Relaxed structures from a DFT study of Li on Cu's site at the coherent twin boundary on (111) in Cu (Fm-3m)

They can include metastable forms and reference structures, such as a clean host or a free molecule. Learned potentials proposed many of the starting structures, and made any amorphous part.

A guest at one site (Cu191Li), relaxed in r2SCAN:
192
Lattice="7.5852 -4.3793 0 0 8.7586 0 0 0 33.0426" pbc="T T T"
Cu 5.057 -2.92 2.059
Cu 1.264 -0.73 2.058
Cu 3.792 -0.73 2.058
Cu 6.319 -0.729 2.055
Cu 0 1.46 2.058
Cu 2.528 1.46 2.057
Cu 5.057 1.46 2.058
Cu 1.264 3.649 2.058
Cu 3.793 3.649 2.058
Cu 6.323 3.65 2.055
Cu 0 5.839 2.059
Cu 2.528 5.837 2.055
Cu 6.323 -3.649 4.124
Cu 5.056 -1.458 4.124
Cu 7.58 -1.457 4.115
Cu 1.265 0.73 4.121
Cu 3.792 0.73 4.121
Cu 6.319 0.73 4.124
Cu 2.528 2.919 4.121
Cu 5.062 2.922 4.115
Cu 1.265 5.107 4.124
Cu 3.792 5.107 4.124
Cu 0.001 7.3 4.124
Cu 2.528 7.293 4.115
Cu 6.318 -2.186 6.185
Cu 0.012 0.007 6.194
Cu 2.528 -0.006 6.178
Cu 5.045 0.007 6.194
Cu 7.581 0 6.185
Cu 1.259 2.193 6.178
Cu 3.798 2.193 6.178
Cu 6.324 2.193 6.185
Cu 2.528 4.366 6.194
Cu 5.061 4.38 6.185
Cu 1.266 6.565 6.185
Cu 3.791 6.565 6.185
Cu 5.057 -2.92 8.255
Cu 7.575 -2.914 8.255
Cu 3.793 -0.741 8.255
Cu 6.318 -0.728 8.255
Li 2.528 1.46 8.255
Cu 5.067 1.465 8.255
Cu 1.254 3.656 8.255
Cu 3.802 3.656 8.255
Cu 6.324 3.651 8.255
Cu 0 5.839 8.255
Cu 2.528 5.836 8.255
Cu 1.264 8.017 8.255
Cu 6.318 -2.186 10.325
Cu 0.012 0.007 10.316
Cu 2.528 -0.006 10.332
Cu 5.045 0.007 10.316
Cu 7.581 0 10.325
Cu 1.259 2.193 10.332
Cu 3.798 2.193 10.332
Cu 6.324 2.193 10.325
Cu 2.528 4.366 10.316
Cu 5.061 4.38 10.325
Cu 1.266 6.565 10.325
Cu 3.791 6.565 10.325
Cu 6.323 -3.649 12.386
Cu 5.056 -1.458 12.386
Cu 7.58 -1.457 12.395
Cu 1.265 0.73 12.389
Cu 3.792 0.73 12.389
Cu 6.319 0.73 12.386
Cu 2.528 2.919 12.389
Cu 5.062 2.922 12.395
Cu 1.265 5.107 12.386
Cu 3.792 5.107 12.386
Cu 0.001 7.3 12.386
Cu 2.528 7.293 12.395
Cu 5.057 -2.92 14.451
Cu 1.264 -0.73 14.452
Cu 3.792 -0.73 14.452
Cu 6.319 -0.729 14.455
Cu 0 1.46 14.452
Cu 2.528 1.46 14.453
Cu 5.057 1.46 14.452
Cu 1.264 3.649 14.452
Cu 3.793 3.649 14.452
Cu 6.323 3.65 14.455
Cu 0 5.839 14.451
Cu 2.528 5.837 14.455
Cu 3.793 -2.189 16.517
Cu 6.321 -2.19 16.517
Cu 0.001 0 16.517
Cu 2.528 0 16.517
Cu 5.056 0 16.517
Cu 1.264 2.19 16.517
Cu 3.793 2.19 16.517
Cu 6.321 2.189 16.517
Cu 0 4.379 16.517
Cu 2.528 4.379 16.517
Cu 5.057 4.379 16.517
Cu 1.264 6.569 16.517
Cu 6.321 -3.65 18.58
Cu 2.528 -1.46 18.581
Cu 5.057 -1.46 18.58
Cu 1.264 0.73 18.581
Cu 3.793 0.73 18.581
Cu 6.321 0.73 18.58
Cu 0 2.919 18.581
Cu 2.528 2.92 18.581
Cu 5.057 2.919 18.581
Cu 1.264 5.109 18.58
Cu 3.793 5.109 18.58
Cu 0 7.299 18.58
Cu 5.057 -2.92 20.644
Cu 1.264 -0.73 20.644
Cu 3.793 -0.73 20.644
Cu 6.321 -0.73 20.645
Cu 0 1.46 20.644
Cu 2.528 1.46 20.645
Cu 5.057 1.46 20.644
Cu 1.264 3.649 20.644
Cu 3.793 3.649 20.644
Cu 6.321 3.649 20.645
Cu 0 5.839 20.644
Cu 2.528 5.839 20.645
Cu 3.793 -2.19 22.708
Cu 6.321 -2.19 22.708
Cu 0 0 22.708
Cu 2.528 0 22.708
Cu 5.057 0 22.708
Cu 1.264 2.19 22.708
Cu 3.793 2.19 22.708
Cu 6.321 2.19 22.708
Cu 0 4.379 22.708
Cu 2.528 4.379 22.708
Cu 5.057 4.379 22.708
Cu 1.264 6.569 22.708
Cu 6.321 -3.65 24.776
Cu 2.528 -1.46 24.776
Cu 5.057 -1.46 24.776
Cu 1.264 0.73 24.776
Cu 3.792 0.73 24.776
Cu 6.321 0.73 24.776
Cu 0 2.92 24.776
Cu 2.528 2.919 24.776
Cu 5.057 2.92 24.776
Cu 1.264 5.109 24.776
Cu 3.793 5.109 24.776
Cu 0 7.299 24.776
Cu 3.793 -2.19 26.845
Cu 6.321 -2.19 26.845
Cu 0 0 26.845
Cu 2.528 0 26.845
Cu 5.057 0 26.845
Cu 1.264 2.19 26.845
Cu 3.793 2.19 26.845
Cu 6.321 2.19 26.845
Cu 0 4.379 26.845
Cu 2.528 4.379 26.845
Cu 5.057 4.379 26.845
Cu 1.264 6.569 26.845
Cu 5.057 -2.92 28.909
Cu 1.264 -0.73 28.908
Cu 3.793 -0.73 28.908
Cu 6.321 -0.73 28.908
Cu 0 1.46 28.908
Cu 2.528 1.46 28.908
Cu 5.057 1.46 28.908
Cu 1.264 3.649 28.908
Cu 3.793 3.649 28.908
Cu 6.321 3.649 28.908
Cu 0 5.839 28.909
Cu 2.528 5.839 28.908
Cu 6.321 -3.65 30.973
Cu 2.528 -1.46 30.972
Cu 5.057 -1.46 30.973
Cu 1.264 0.73 30.972
Cu 3.793 0.73 30.972
Cu 6.321 0.73 30.973
Cu 0 2.919 30.972
Cu 2.528 2.92 30.972
Cu 5.057 2.919 30.972
Cu 1.264 5.109 30.973
Cu 3.793 5.109 30.973
Cu 0 7.299 30.973
Cu 3.793 -2.189 33.036
Cu 6.321 -2.19 33.036
Cu 0.001 0 33.036
Cu 2.528 0 33.036
Cu 5.056 0 33.036
Cu 1.264 2.19 33.036
Cu 3.793 2.19 33.036
Cu 6.321 2.189 33.036
Cu 0 4.379 33.036
Cu 2.528 4.379 33.036
Cu 5.057 4.379 33.036
Cu 1.264 6.569 33.036

A guest at one site (Cu191Li), relaxed in r2SCAN:
192
Lattice="7.5852 -4.3793 0 0 8.7586 0 0 0 33.0426" pbc="T T T"
Cu 5.052 -2.917 2.051
Cu 1.264 -0.73 2.057
Cu 3.791 -0.73 2.06
Cu 6.322 -0.731 2.06
Cu 0 1.459 2.057
Cu 2.533 1.463 2.051
Cu 5.058 1.461 2.06
Cu 1.264 3.648 2.06
Cu 3.794 3.65 2.06
Cu 6.321 3.65 2.057
Cu 0 5.833 2.051
Cu 2.527 5.84 2.06
Cu 6.316 -3.646 4.113
Cu 2.518 -1.454 4.13
Cu 5.053 -1.46 4.122
Cu 1.269 0.733 4.113
Cu 3.795 0.733 4.122
Cu 6.323 0.727 4.122
Cu 0 2.907 4.13
Cu 2.532 2.92 4.122
Cu 5.067 2.926 4.13
Cu 1.262 5.106 4.122
Cu 3.791 5.112 4.122
Cu 0 7.293 4.113
Cu 3.793 -2.19 6.186
Cu 6.316 -2.182 6.186
Li 0 0 6.191
Cu 2.538 0 6.186
Cu 5.057 0 6.185
Cu 1.269 2.198 6.186
Cu 3.793 2.19 6.186
Cu 6.317 2.181 6.186
Cu 0 4.379 6.186
Cu 2.528 4.379 6.185
Cu 5.047 4.38 6.186
Cu 1.269 6.561 6.186
Cu 5.068 -2.926 8.249
Cu 2.517 1.453 8.249
Cu 0 5.852 8.249
Cu 1.272 -0.734 8.265
Cu 3.795 -0.732 8.255
Cu 6.322 -0.727 8.255
Cu 0 1.469 8.265
Cu 5.054 1.459 8.255
Cu 3.79 3.647 8.255
Cu 6.313 3.645 8.265
Cu 1.263 3.653 8.255
Cu 2.532 5.838 8.255
Cu 3.793 -2.19 10.322
Cu 6.318 -2.188 10.329
Cu 0 0 10.322
Cu 2.531 0.002 10.329
Cu 5.057 0 10.324
Cu 1.267 2.191 10.329
Cu 3.792 2.189 10.322
Cu 6.321 2.187 10.329
Cu 0 4.38 10.322
Cu 2.528 4.379 10.324
Cu 5.054 4.381 10.329
Cu 1.264 6.566 10.329
Cu 6.321 -3.65 12.388
Cu 2.528 -1.46 12.388
Cu 5.056 -1.459 12.39
Cu 1.264 0.73 12.388
Cu 3.793 0.731 12.39
Cu 6.321 0.729 12.39
Cu 0 2.919 12.388
Cu 2.529 2.92 12.39
Cu 5.057 2.92 12.388
Cu 1.264 5.108 12.39
Cu 3.792 5.11 12.39
Cu 0 7.299 12.388
Cu 5.057 -2.92 14.453
Cu 1.264 -0.73 14.452
Cu 3.792 -0.73 14.453
Cu 6.321 -0.73 14.453
Cu 0 1.46 14.452
Cu 2.528 1.46 14.453
Cu 5.057 1.46 14.453
Cu 1.264 3.649 14.453
Cu 3.793 3.65 14.453
Cu 6.321 3.649 14.452
Cu 0 5.839 14.453
Cu 2.528 5.839 14.453
Cu 3.793 -2.19 16.517
Cu 6.321 -2.19 16.517
Cu 0 0 16.516
Cu 2.528 0 16.517
Cu 5.057 0 16.516
Cu 1.264 2.189 16.517
Cu 3.792 2.19 16.517
Cu 6.321 2.19 16.517
Cu 0 4.379 16.517
Cu 2.528 4.379 16.516
Cu 5.057 4.379 16.517
Cu 1.264 6.569 16.517
Cu 6.321 -3.649 18.58
Cu 2.528 -1.46 18.58
Cu 5.057 -1.46 18.58
Cu 1.264 0.73 18.58
Cu 3.793 0.73 18.58
Cu 6.321 0.73 18.58
Cu 0 2.92 18.58
Cu 2.528 2.92 18.58
Cu 5.057 2.919 18.58
Cu 1.264 5.109 18.58
Cu 3.793 5.109 18.58
Cu 0 7.299 18.58
Cu 5.057 -2.92 20.644
Cu 1.264 -0.73 20.644
Cu 3.793 -0.73 20.644
Cu 6.321 -0.73 20.644
Cu 0 1.46 20.644
Cu 2.528 1.46 20.644
Cu 5.057 1.46 20.644
Cu 1.264 3.65 20.644
Cu 3.792 3.649 20.644
Cu 6.321 3.649 20.644
Cu 0 5.839 20.644
Cu 2.529 5.839 20.644
Cu 3.793 -2.19 22.707
Cu 6.321 -2.19 22.707
Cu 0 0 22.707
Cu 2.528 0 22.707
Cu 5.057 0 22.707
Cu 1.264 2.19 22.707
Cu 3.793 2.19 22.707
Cu 6.321 2.19 22.707
Cu 0 4.379 22.707
Cu 2.528 4.379 22.707
Cu 5.057 4.379 22.707
Cu 1.264 6.569 22.707
Cu 6.321 -3.649 24.776
Cu 2.528 -1.46 24.776
Cu 5.057 -1.46 24.776
Cu 1.264 0.73 24.776
Cu 3.793 0.73 24.776
Cu 6.321 0.73 24.776
Cu 0 2.92 24.776
Cu 2.528 2.92 24.776
Cu 5.057 2.919 24.776
Cu 1.264 5.109 24.776
Cu 3.792 5.109 24.776
Cu 0 7.298 24.776
Cu 3.793 -2.19 26.845
Cu 6.321 -2.19 26.845
Cu 0 0 26.844
Cu 2.528 0 26.845
Cu 5.057 0 26.845
Cu 1.264 2.19 26.845
Cu 3.793 2.19 26.845
Cu 6.321 2.19 26.845
Cu 0 4.379 26.845
Cu 2.528 4.379 26.845
Cu 5.057 4.379 26.845
Cu 1.264 6.569 26.845
Cu 5.057 -2.92 28.908
Cu 1.264 -0.73 28.908
Cu 3.793 -0.73 28.908
Cu 6.321 -0.73 28.908
Cu 0 1.46 28.908
Cu 2.528 1.46 28.908
Cu 5.057 1.46 28.908
Cu 1.264 3.65 28.908
Cu 3.793 3.649 28.908
Cu 6.321 3.649 28.908
Cu 0 5.839 28.908
Cu 2.529 5.839 28.908
Cu 6.321 -3.649 30.972
Cu 2.528 -1.459 30.971
Cu 5.057 -1.46 30.972
Cu 1.264 0.73 30.972
Cu 3.792 0.73 30.972
Cu 6.321 0.73 30.972
Cu 0 2.919 30.971
Cu 2.528 2.919 30.972
Cu 5.058 2.92 30.971
Cu 1.264 5.109 30.972
Cu 3.793 5.109 30.972
Cu 0 7.299 30.972
Cu 3.791 -2.189 33.034
Cu 6.321 -2.19 33.036
Cu 0 0 33.036
Cu 2.528 0 33.036
Cu 5.057 0 33.037
Cu 1.264 2.19 33.036
Cu 3.794 2.191 33.034
Cu 6.321 2.19 33.036
Cu 0 4.377 33.034
Cu 2.528 4.379 33.037
Cu 5.057 4.379 33.036
Cu 1.264 6.569 33.036

A guest at one site (Cu191Li), relaxed in r2SCAN:
192
Lattice="7.5852 -4.3793 0 0 8.7586 0 0 0 33.0426" pbc="T T T"
Cu 7.58 -2.916 2.048
Cu 2.534 1.463 2.048
Cu 1.264 8.022 2.048
Cu 5.055 -2.916 2.058
Cu 3.782 -0.724 2.066
Cu 6.317 -0.73 2.058
Cu 5.059 1.463 2.058
Cu 1.264 3.637 2.066
Cu 3.796 3.65 2.058
Cu 6.332 3.656 2.066
Cu 0.002 5.836 2.058
Cu 2.527 5.836 2.058
Cu 5.057 -1.46 4.123
Cu 7.581 -1.452 4.123
Li 1.264 0.73 4.122
Cu 3.801 0.73 4.123
Cu 6.321 0.73 4.123
Cu 2.533 2.927 4.123
Cu 5.057 2.92 4.123
Cu 7.581 2.912 4.123
Cu 1.264 5.109 4.123
Cu 3.793 5.109 4.123
Cu 6.312 5.109 4.123
Cu 2.533 7.291 4.123
Cu 3.796 -2.19 6.187
Cu 6.332 -2.196 6.179
Cu 2.534 -0.003 6.196
Cu 5.059 -0.003 6.187
Cu 1.264 2.196 6.196
Cu 3.782 2.183 6.179
Cu 6.317 2.189 6.187
Cu 0.002 4.383 6.187
Cu 2.527 4.383 6.187
Cu 5.055 4.376 6.187
Cu 7.58 4.376 6.196
Cu 1.264 6.581 6.179
Cu 5.058 -2.92 8.254
Cu 1.264 -0.729 8.257
Cu 3.798 -0.733 8.263
Cu 6.322 -0.731 8.254
Cu 0.001 1.459 8.257
Cu 2.528 1.459 8.257
Cu 5.055 1.459 8.254
Cu 3.791 3.648 8.254
Cu 6.316 3.646 8.263
Cu 1.264 3.655 8.263
Cu 0 5.841 8.254
Cu 2.528 5.841 8.254
Cu 6.321 -2.19 10.324
Cu 0 0 10.326
Cu 2.529 0 10.326
Cu 5.058 0.001 10.326
Cu 7.584 0.001 10.326
Cu 1.264 2.19 10.326
Cu 3.793 2.19 10.324
Cu 6.321 2.188 10.326
Cu 2.53 4.38 10.326
Cu 5.056 4.38 10.326
Cu 1.264 6.569 10.324
Cu 3.792 6.568 10.326
Cu 6.321 -3.649 12.389
Cu 2.528 -1.46 12.389
Cu 5.057 -1.46 12.388
Cu 1.264 0.73 12.389
Cu 3.792 0.73 12.389
Cu 6.321 0.73 12.39
Cu 0 2.919 12.389
Cu 2.528 2.919 12.389
Cu 5.057 2.92 12.388
Cu 1.264 5.109 12.388
Cu 3.793 5.109 12.39
Cu 0 7.299 12.389
Cu 5.057 -2.919 14.452
Cu 1.264 -0.73 14.453
Cu 3.792 -0.73 14.453
Cu 6.321 -0.73 14.452
Cu 0 1.46 14.453
Cu 2.529 1.46 14.453
Cu 5.057 1.46 14.452
Cu 1.264 3.649 14.453
Cu 3.793 3.649 14.452
Cu 6.321 3.65 14.453
Cu 0 5.839 14.452
Cu 2.528 5.839 14.452
Cu 3.792 -2.19 16.516
Cu 6.321 -2.19 16.516
Cu 0 0 16.516
Cu 2.528 0 16.516
Cu 5.057 0 16.516
Cu 1.264 2.19 16.516
Cu 3.793 2.19 16.516
Cu 6.321 2.19 16.516
Cu 0 4.379 16.516
Cu 2.529 4.379 16.516
Cu 5.057 4.379 16.516
Cu 1.264 6.569 16.516
Cu 6.321 -3.649 18.58
Cu 2.528 -1.46 18.58
Cu 5.057 -1.46 18.58
Cu 1.264 0.73 18.58
Cu 3.793 0.73 18.58
Cu 6.321 0.73 18.581
Cu 0 2.92 18.58
Cu 2.528 2.92 18.58
Cu 5.057 2.92 18.58
Cu 1.264 5.109 18.58
Cu 3.793 5.109 18.581
Cu 0 7.299 18.58
Cu 5.057 -2.919 20.644
Cu 1.264 -0.73 20.644
Cu 3.793 -0.73 20.644
Cu 6.321 -0.73 20.644
Cu 0 1.46 20.644
Cu 2.528 1.46 20.644
Cu 5.057 1.46 20.644
Cu 1.264 3.65 20.644
Cu 3.793 3.649 20.644
Cu 6.321 3.649 20.644
Cu 0 5.839 20.644
Cu 2.528 5.839 20.644
Cu 3.793 -2.19 22.707
Cu 6.321 -2.19 22.707
Cu 0 0 22.707
Cu 2.529 0 22.707
Cu 5.057 0 22.707
Cu 1.264 2.19 22.707
Cu 3.793 2.19 22.707
Cu 6.321 2.19 22.707
Cu 0 4.379 22.707
Cu 2.528 4.379 22.707
Cu 5.057 4.379 22.707
Cu 1.264 6.569 22.707
Cu 6.321 -3.65 24.776
Cu 2.529 -1.46 24.776
Cu 5.057 -1.46 24.776
Cu 1.264 0.73 24.775
Cu 3.793 0.73 24.776
Cu 6.321 0.73 24.776
Cu 0 2.92 24.776
Cu 2.528 2.92 24.776
Cu 5.057 2.92 24.776
Cu 1.264 5.109 24.776
Cu 3.793 5.109 24.776
Cu 0 7.299 24.776
Cu 3.793 -2.19 26.845
Cu 6.321 -2.19 26.844
Cu 0 0 26.844
Cu 2.528 0 26.844
Cu 5.057 0 26.845
Cu 1.264 2.189 26.844
Cu 3.792 2.19 26.844
Cu 6.321 2.19 26.845
Cu 0 4.379 26.845
Cu 2.528 4.379 26.845
Cu 5.057 4.379 26.845
Cu 1.264 6.569 26.844
Cu 5.057 -2.92 28.908
Cu 1.264 -0.73 28.908
Cu 3.792 -0.729 28.907
Cu 6.321 -0.73 28.908
Cu 0 1.46 28.908
Cu 2.528 1.46 28.908
Cu 5.057 1.46 28.908
Cu 1.264 3.648 28.907
Cu 3.792 3.649 28.908
Cu 6.322 3.65 28.907
Cu 0 5.839 28.908
Cu 2.528 5.839 28.908
Cu 6.321 -3.649 30.972
Cu 2.528 -1.46 30.972
Cu 5.055 -1.459 30.969
Cu 1.264 0.73 30.971
Cu 3.793 0.73 30.972
Cu 6.321 0.73 30.973
Cu 0 2.92 30.972
Cu 2.528 2.92 30.972
Cu 5.059 2.921 30.969
Cu 1.264 5.107 30.969
Cu 3.793 5.109 30.973
Cu 0 7.299 30.972
Cu 3.791 -2.188 33.038
Cu 6.316 -2.187 33.029
Cu 0 0 33.035
Cu 2.528 0 33.035
Cu 5.055 0 33.038
Cu 1.264 2.189 33.035
Cu 3.798 2.193 33.029
Cu 6.322 2.191 33.038
Cu 0 4.378 33.038
Cu 2.528 4.378 33.038
Cu 5.058 4.38 33.038
Cu 1.264 6.563 33.029

A guest at one site (Cu191Li), relaxed in r2SCAN:
192
Lattice="7.5852 -4.3793 0 0 8.7586 0 0 0 33.0426" pbc="T T T"
Cu 0.011 0.006 0.002
Cu 5.046 0.006 0.002
Cu 2.528 4.367 0.002
Cu 5.057 -2.92 2.059
Cu 7.576 -2.92 2.059
Cu 3.797 -0.738 2.059
Cu 6.321 -0.73 2.059
Li 2.528 1.46 2.059
Cu 5.066 1.46 2.059
Cu 6.321 3.649 2.059
Cu 1.26 3.657 2.059
Cu 3.797 3.657 2.059
Cu 0 5.839 2.059
Cu 2.528 5.839 2.059
Cu 1.26 8.021 2.059
Cu 5.061 -1.46 4.124
Cu 2.528 -1.447 4.116
Cu 1.259 0.727 4.133
Cu 3.798 0.727 4.133
Cu 6.323 0.727 4.124
Cu 0.011 2.913 4.116
Cu 2.528 2.926 4.133
Cu 5.046 2.913 4.116
Cu 7.581 2.919 4.124
Cu 1.266 5.113 4.124
Cu 3.791 5.113 4.124
Cu 6.319 5.106 4.124
Cu 3.792 -2.188 6.185
Cu 6.323 -2.19 6.185
Cu 2.528 0 6.188
Cu 5.062 -0.003 6.194
Cu 1.265 2.189 6.188
Cu 3.792 2.189 6.188
Cu 6.319 2.189 6.185
Cu 0.001 4.378 6.185
Cu 2.528 4.385 6.194
Cu 5.056 4.378 6.185
Cu 7.58 4.376 6.194
Cu 1.265 6.571 6.185
Cu 5.057 -2.92 8.255
Cu 1.264 -0.73 8.256
Cu 3.793 -0.73 8.256
Cu 6.323 -0.731 8.258
Cu 0 1.46 8.256
Cu 2.528 1.46 8.257
Cu 5.057 1.46 8.256
Cu 1.264 3.65 8.256
Cu 3.792 3.65 8.256
Cu 6.319 3.648 8.258
Cu 0 5.839 8.255
Cu 2.528 5.842 8.258
Cu 3.793 -2.189 10.325
Cu 6.321 -2.19 10.325
Cu 0 0 10.325
Cu 2.528 0 10.325
Cu 5.057 0 10.325
Cu 1.264 2.19 10.325
Cu 3.793 2.19 10.325
Cu 6.321 2.189 10.325
Cu 0.001 4.379 10.325
Cu 2.528 4.379 10.325
Cu 5.056 4.379 10.325
Cu 1.264 6.569 10.325
Cu 6.321 -3.65 12.388
Cu 2.528 -1.46 12.388
Cu 5.057 -1.46 12.388
Cu 1.264 0.73 12.388
Cu 3.793 0.73 12.388
Cu 6.321 0.73 12.388
Cu 0 2.92 12.388
Cu 2.528 2.92 12.388
Cu 5.057 2.92 12.388
Cu 1.264 5.109 12.388
Cu 3.792 5.109 12.388
Cu 0 7.299 12.388
Cu 5.057 -2.92 14.452
Cu 1.264 -0.73 14.452
Cu 3.793 -0.73 14.452
Cu 6.321 -0.73 14.452
Cu 0 1.46 14.452
Cu 2.528 1.46 14.452
Cu 5.057 1.46 14.452
Cu 1.264 3.649 14.452
Cu 3.793 3.649 14.452
Cu 6.321 3.649 14.452
Cu 0 5.839 14.452
Cu 2.528 5.839 14.452
Cu 3.793 -2.19 16.516
Cu 6.321 -2.19 16.516
Cu 0 0 16.516
Cu 2.528 0 16.516
Cu 5.057 0 16.516
Cu 1.264 2.19 16.516
Cu 3.793 2.19 16.516
Cu 6.321 2.19 16.516
Cu 0 4.379 16.516
Cu 2.528 4.379 16.516
Cu 5.057 4.379 16.516
Cu 1.264 6.569 16.516
Cu 6.321 -3.65 18.58
Cu 2.528 -1.46 18.58
Cu 5.057 -1.46 18.58
Cu 1.264 0.73 18.58
Cu 3.792 0.73 18.58
Cu 6.321 0.73 18.58
Cu 0 2.92 18.58
Cu 2.528 2.919 18.58
Cu 5.057 2.92 18.58
Cu 1.264 5.109 18.58
Cu 3.792 5.109 18.58
Cu 0 7.299 18.58
Cu 5.057 -2.92 20.643
Cu 1.264 -0.73 20.644
Cu 3.793 -0.73 20.644
Cu 6.321 -0.73 20.644
Cu 0 1.46 20.644
Cu 2.528 1.46 20.644
Cu 5.057 1.46 20.644
Cu 1.264 3.649 20.644
Cu 3.793 3.649 20.644
Cu 6.321 3.649 20.644
Cu 0 5.839 20.643
Cu 2.528 5.839 20.644
Cu 3.793 -2.19 22.707
Cu 6.321 -2.19 22.707
Cu 0 0 22.707
Cu 2.528 0 22.707
Cu 5.057 0 22.707
Cu 1.264 2.19 22.707
Cu 3.793 2.19 22.707
Cu 6.321 2.189 22.707
Cu 0 4.379 22.707
Cu 2.528 4.379 22.707
Cu 5.057 4.379 22.707
Cu 1.264 6.569 22.707
Cu 6.321 -3.65 24.776
Cu 2.528 -1.46 24.775
Cu 5.057 -1.46 24.776
Cu 1.264 0.73 24.775
Cu 3.792 0.73 24.775
Cu 6.321 0.73 24.776
Cu 0 2.919 24.775
Cu 2.528 2.919 24.775
Cu 5.057 2.919 24.775
Cu 1.264 5.109 24.776
Cu 3.792 5.109 24.776
Cu 0 7.299 24.776
Cu 3.793 -2.189 26.844
Cu 6.321 -2.19 26.844
Cu 0.001 0 26.844
Cu 2.528 0 26.844
Cu 5.056 0 26.844
Cu 1.264 2.19 26.844
Cu 3.793 2.19 26.844
Cu 6.321 2.19 26.844
Cu 0 4.379 26.844
Cu 2.528 4.378 26.844
Cu 5.057 4.379 26.844
Cu 1.264 6.569 26.844
Cu 5.057 -2.92 28.909
Cu 1.264 -0.73 28.908
Cu 3.793 -0.73 28.908
Cu 6.319 -0.729 28.905
Cu 0 1.46 28.908
Cu 2.528 1.46 28.907
Cu 5.057 1.46 28.908
Cu 1.264 3.649 28.908
Cu 3.793 3.649 28.908
Cu 6.323 3.651 28.905
Cu 0 5.839 28.909
Cu 2.528 5.837 28.905
Cu 6.323 -3.649 30.974
Cu 5.056 -1.459 30.974
Cu 7.58 -1.457 30.965
Cu 1.265 0.73 30.971
Cu 3.792 0.73 30.971
Cu 6.319 0.73 30.974
Cu 2.528 2.919 30.971
Cu 5.062 2.922 30.965
Cu 1.265 5.108 30.974
Cu 3.792 5.108 30.974
Cu 0.001 7.3 30.974
Cu 2.528 7.293 30.965
Cu 6.319 -2.186 33.036
Cu 2.528 -0.006 33.027
Cu 7.581 0 33.036
Cu 1.259 2.193 33.027
Cu 3.798 2.193 33.027
Cu 6.323 2.193 33.036
Cu 5.061 4.38 33.036
Cu 1.266 6.566 33.036
Cu 3.791 6.566 33.036
